Relaxed structures: Hf3C2Si

In Hf3C2Si, one Hf atom in 18 (3-fold site) was replaced by Nb or Mo. All runs used one cell of 36 atoms, in which the atoms and the lattice relaxed.

Hf3C2Si (P63/mmc), relaxed in r2SCAN+D3(BJ):
{"group": "P6_3/mmc", "cell": {"a": 3.281, "c": 18.475}, "sites": [["C", "4f", "1/3", "2/3", 0.0741], ["Hf", "2a", 0, 0, 0], ["Hf", "4f", "1/3", "2/3", 0.6391], ["Si", "2b", 0, 0, 0.25]]}

Nb substituting for Hf (3-fold site) in Hf3C2Si (P63/mmc), 1 in 18, relaxed in r2SCAN:
{"group": "P31m", "cell": {"a": 5.687, "c": 18.519}, "sites": [["C", "1a", 0, 0, 0.0734], ["C", "1a", 0, 0, 0.426], ["C", "2b", "1/3", "2/3", 0.0737], ["C", "2b", "1/3", "2/3", 0.426], ["C", "3c", 0, 0.3321, 0.9255], ["C", "3c", 0, 0.3352, 0.5743], ["Hf", "1a", 0, 0, 0.6375], ["Hf", "2b", "1/3", "2/3", 0.6406], ["Hf", "2b", "1/3", "2/3", 0.8595], ["Hf", "3c", 0, 0.3335, 0.1384], ["Hf", "3c", 0, 0.3336, 0.3611], ["Hf", "3c", 0, 0.666, 0.9988], ["Hf", "3c", 0, 0.6664, 0.5004], ["Nb", "1a", 0, 0, 0.8641], ["Si", "3c", 0, 0.6704, 0.2498], ["Si", "3c", 0, 0.6877, 0.7515]]}

Nb substituting for Hf (3-fold site) in Hf3C2Si (P63/mmc), 1 in 18, relaxed in PBEsol:
{"group": "P31m", "cell": {"a": 5.637, "c": 18.479}, "sites": [["C", "1a", 0, 0, 0.0729], ["C", "1a", 0, 0, 0.4266], ["C", "2b", "1/3", "2/3", 0.0731], ["C", "2b", "1/3", "2/3", 0.4266], ["C", "3c", 0, 0.3314, 0.9256], ["C", "3c", 0, 0.3349, 0.5741], ["Hf", "1a", 0, 0, 0.6374], ["Hf", "2b", "1/3", "2/3", 0.6401], ["Hf", "2b", "1/3", "2/3", 0.8599], ["Hf", "3c", 0, 0.3334, 0.1377], ["Hf", "3c", 0, 0.3335, 0.3618], ["Hf", "3c", 0, 0.666, 0.9988], ["Hf", "3c", 0, 0.6665, 0.5006], ["Nb", "1a", 0, 0, 0.8646], ["Si", "3c", 0, 0.6688, 0.2498], ["Si", "3c", 0, 0.6848, 0.7514]]}

Nb substituting for Hf (3-fold site) in Hf3C2Si (P63/mmc), 1 in 18, relaxed in r2SCAN+D3(BJ):
{"group": "P31m", "cell": {"a": 5.666, "c": 18.454}, "sites": [["C", "1a", 0, 0, 0.0734], ["C", "1a", 0, 0, 0.426], ["C", "2b", "1/3", "2/3", 0.0737], ["C", "2b", "1/3", "2/3", 0.4259], ["C", "3c", 0, 0.3321, 0.9254], ["C", "3c", 0, 0.3351, 0.5744], ["Hf", "1a", 0, 0, 0.6378], ["Hf", "2b", "1/3", "2/3", 0.6409], ["Hf", "2b", "1/3", "2/3", 0.8592], ["Hf", "3c", 0, 0.3335, 0.1386], ["Hf", "3c", 0, 0.3335, 0.3609], ["Hf", "3c", 0, 0.666, 0.9988], ["Hf", "3c", 0, 0.6663, 0.5005], ["Nb", "1a", 0, 0, 0.8638], ["Si", "3c", 0, 0.6695, 0.2498], ["Si", "3c", 0, 0.687, 0.7515]]}

Mo substituting for Hf (3-fold site) in Hf3C2Si (P63/mmc), 1 in 18, relaxed in r2SCAN:
{"group": "P31m", "cell": {"a": 5.681, "c": 18.454}, "sites": [["C", "1a", 0, 0, 0.0726], ["C", "1a", 0, 0, 0.4265], ["C", "2b", "1/3", "2/3", 0.0732], ["C", "2b", "1/3", "2/3", 0.4262], ["C", "3c", 0, 0.3349, 0.9245], ["C", "3c", 0, 0.3378, 0.5753], ["Hf", "1a", 0, 0, 0.6356], ["Hf", "2b", "1/3", "2/3", 0.6432], ["Hf", "2b", "1/3", "2/3", 0.8577], ["Hf", "3c", 0, 0.3336, 0.361], ["Hf", "3c", 0, 0.3343, 0.1376], ["Hf", "3c", 0, 0.6659, 0.501], ["Hf", "3c", 0, 0.6662, 0.9971], ["Mo", "1a", 0, 0, 0.8673], ["Si", "3c", 0, 0.6746, 0.2495], ["Si", "3c", 0, 0.7147, 0.7531]]}

Mo substituting for Hf (3-fold site) in Hf3C2Si (P63/mmc), 1 in 18, relaxed in PBEsol:
{"group": "P31m", "cell": {"a": 5.631, "c": 18.407}, "sites": [["C", "1a", 0, 0, 0.072], ["C", "1a", 0, 0, 0.427], ["C", "2b", "1/3", "2/3", 0.0724], ["C", "2b", "1/3", "2/3", 0.4269], ["C", "3c", 0, 0.3329, 0.9243], ["C", "3c", 0, 0.3372, 0.5752], ["Hf", "1a", 0, 0, 0.6361], ["Hf", "2b", "1/3", "2/3", 0.6427], ["Hf", "2b", "1/3", "2/3", 0.858], ["Hf", "3c", 0, 0.3337, 0.3617], ["Hf", "3c", 0, 0.3342, 0.1371], ["Hf", "3c", 0, 0.6658, 0.9972], ["Hf", "3c", 0, 0.6662, 0.5011], ["Mo", "1a", 0, 0, 0.8672], ["Si", "3c", 0, 0.6744, 0.2495], ["Si", "3c", 0, 0.7076, 0.753]]}

Mo substituting for Hf (3-fold site) in Hf3C2Si (P63/mmc), 1 in 18, relaxed in r2SCAN+D3(BJ):
{"group": "P31m", "cell": {"a": 5.659, "c": 18.391}, "sites": [["C", "1a", 0, 0, 0.0726], ["C", "1a", 0, 0, 0.4265], ["C", "2b", "1/3", "2/3", 0.0732], ["C", "2b", "1/3", "2/3", 0.4262], ["C", "3c", 0, 0.3348, 0.9244], ["C", "3c", 0, 0.3378, 0.5754], ["Hf", "1a", 0, 0, 0.6359], ["Hf", "2b", "1/3", "2/3", 0.6435], ["Hf", "2b", "1/3", "2/3", 0.8575], ["Hf", "3c", 0, 0.3335, 0.3608], ["Hf", "3c", 0, 0.3342, 0.1378], ["Hf", "3c", 0, 0.6659, 0.501], ["Hf", "3c", 0, 0.6662, 0.9972], ["Mo", "1a", 0, 0, 0.8669], ["Si", "3c", 0, 0.6739, 0.2495], ["Si", "3c", 0, 0.7135, 0.7531]]}
